Relaxed surfaces of Ag3TaTe4 (P-43m)

Miller indices refer to the conventional cell with roughly a = 6.4 Å. A slab's termination, or an adsorbate's site, needn't be the most stable one. Unless it was free, the lattice is the bulk crystal's, which may come from another functional.

A (100) slab (12 Ag, 4 Ta and 16 Te atoms), relaxed in r2SCAN:
32
Lattice="9.1172 0 0 0 9.1172 0 0 0 27.7936" pbc="T T F"
Ag 4.559 0 7.795
Te 2.057 4.559 9.015
Te 7.061 4.559 9.015
Te 2.296 0 9.191
Te 6.822 0 9.191
Ta 4.559 0 10.728
Ag 2.301 2.369 10.665
Ag 6.816 2.369 10.665
Ta 0 4.559 10.672
Ag 2.301 6.748 10.665
Ag 6.816 6.748 10.665
Te 4.559 2.196 12.244
Te 0 2.343 12.223
Te 0 6.775 12.223
Te 4.559 6.921 12.244
Ag 4.559 0 13.921
Ag 0 4.559 13.872
Te 2.196 4.559 15.549
Te 6.921 4.559 15.549
Te 2.343 0 15.571
Te 6.775 0 15.571
Ta 4.559 0 17.122
Ag 2.369 2.301 17.129
Ag 6.748 2.301 17.129
Ta 0 4.559 17.066
Ag 2.369 6.816 17.129
Ag 6.748 6.816 17.129
Te 0 2.296 18.603
Te 0 6.822 18.603
Te 4.559 2.057 18.778
Te 4.559 7.061 18.778
Ag 0 4.559 19.999

A (100) slab (6 Ag, 2 Ta and 8 Te atoms), relaxed in r2SCAN with the first 8 atoms held:
16
Lattice="6.4468 0 0 0 6.4468 0 0 0 26.1228" pbc="T T F"
Ag 3.223 0 10.673
Ag 0 3.223 10.673
Ta 3.223 3.223 10.673
Te 4.776 1.671 12.226
Te 1.671 4.776 12.226
Ag 3.223 3.223 13.897
Te 1.671 1.671 15.568
Te 4.776 4.776 15.568
Ag 3.223 3.223 7.706
Te 1.623 1.623 9.096
Te 4.824 4.824 9.096
Ta 3.223 3.223 17.121
Ag 3.223 0 17.188
Ag 0 3.223 17.188
Te 4.674 1.773 18.755
Te 1.773 4.674 18.755

A (110) slab (9 Ag, 3 Ta and 12 Te atoms), relaxed in r2SCAN:
24
Lattice="6.4468 0 0 0 9.1172 0 0 0 28.5757" pbc="T T F"
Te 1.753 8.962 7.533
Ag 2.999 2.18 7.836
Te 4.702 6.962 9.6
Ag 0.016 9.101 9.689
Ta 3.242 0.017 9.763
Te 4.836 2.264 9.782
Te 1.663 0.001 11.936
Ag 3.206 2.292 12.025
Ag 3.305 6.874 11.977
Te 1.704 4.608 12.097
Te 4.791 2.392 14.288
Ag 0.025 4.585 14.288
Ta 3.255 4.601 14.288
Te 4.813 6.789 14.288
Te 1.704 4.608 16.479
Te 1.663 0.001 16.64
Ag 3.206 2.292 16.55
Ag 3.305 6.874 16.599
Ta 3.242 0.017 18.812
Te 4.836 2.264 18.794
Ag 0.016 9.101 18.886
Te 4.702 6.962 18.976
Ag 2.999 2.18 20.74
Te 1.753 8.962 21.043

A (310) slab (18 Ag, 6 Ta and 24 Te atoms), relaxed in r2SCAN with the first 24 atoms held:
48
Lattice="6.4468 0 0 0 20.3866 0 0 0 30.1152" pbc="T T F"
Ag 0 12.232 12.547
Ta 3.223 12.232 12.547
Te 1.671 17.366 12.472
Te 1.671 7.098 12.621
Te 4.776 14.196 13.529
Te 4.776 4.152 13.603
Ag 3.223 9.174 13.566
Ag 3.223 19.367 13.566
Te 1.671 11.25 14.511
Ag 0 6.116 14.585
Ta 3.223 6.116 14.585
Te 1.671 0.982 14.66
Ag 3.223 3.058 15.605
Te 4.776 8.08 15.567
Ag 3.223 13.251 15.605
Te 4.776 18.423 15.642
Te 1.671 5.134 16.549
Ag 0 0 16.624
Ta 3.223 0 16.624
Te 1.671 15.253 16.699
Te 4.776 1.964 17.606
Ag 3.223 7.135 17.643
Ag 3.223 17.329 17.643
Te 4.776 12.307 17.681
Ag 3.002 17.402 7.825
Te 1.748 19.592 8.66
Te 4.837 16.366 9.48
Ag 3.198 11.305 9.77
Ag 0.022 18.417 10.491
Ta 3.242 18.371 10.544
Te 1.624 13.291 10.571
Te 4.705 20.338 11.428
Ag 3.269 15.327 11.514
Te 4.828 10.211 11.565
Ag 3.204 5.131 11.732
Te 1.772 19.524 18.613
Te 1.628 9.168 18.66
Ta 3.225 14.282 18.666
Ag 6.441 14.299 18.724
Te 4.8 6.149 19.67
Ag 3.149 11.267 19.687
Te 4.677 16.188 19.729
Ta 3.202 8.204 20.624
Ag 6.418 8.208 20.686
Te 1.761 13.437 20.68
Ag 2.899 5.421 21.423
Te 4.651 10.082 21.698
Te 1.702 7.424 22.705

A (311) slab (18 Ag, 6 Ta and 24 Te atoms), relaxed in r2SCAN with the first 20 atoms held:
48
Lattice="9.1172 0 0 4.5586 15.1191 0 0 0 26.4914" pbc="T T F"
Te 4.559 1.475 11.338
Te 6.921 8.909 11.266
Te 11.313 8.909 11.266
Te 9.117 1.324 11.409
Ta 4.559 4.123 11.806
Ag 2.279 2.062 12.778
Ag 6.838 2.062 12.778
Ag 9.117 9.621 12.778
Te 2.363 4.785 13.21
Te 6.754 4.785 13.21
Te 4.559 12.471 13.281
Te 9.117 12.32 13.353
Ta 0 0 13.749
Ag 4.559 5.498 14.721
Ag 6.838 13.057 14.721
Ag 11.396 13.057 14.721
Te 2.196 0.662 15.154
Te 6.921 0.662 15.154
Te 9.117 8.348 15.225
Te 4.559 8.196 15.296
Te 4.559 9.771 7.319
Te 9.117 9.393 7.497
Ta 4.559 12.185 8.225
Ag 6.898 10.311 8.855
Ag 11.337 10.311 8.855
Ag 4.559 2.938 9.108
Te 9.117 5.669 9.229
Te 6.779 13.12 9.176
Te 11.455 13.12 9.176
Te 4.559 5.567 9.482
Ta 9.117 8.236 9.859
Ag 2.186 6.159 10.828
Ag 6.931 6.159 10.828
Ag 4.559 13.744 10.82
Ta 9.117 10.967 15.672
Ag 9.117 1.766 16.342
Ag 6.853 8.819 16.746
Ag 11.381 8.819 16.746
Te 4.559 4.152 17.143
Te 6.855 11.594 17.076
Te 11.38 11.594 17.076
Ta 4.559 6.802 17.619
Ag 2.068 4.957 18.086
Ag 7.049 4.957 18.086
Ag 9.117 12.289 18.299
Te 9.117 3.32 18.491
Te 2.487 7.447 19.116
Te 6.63 7.447 19.116
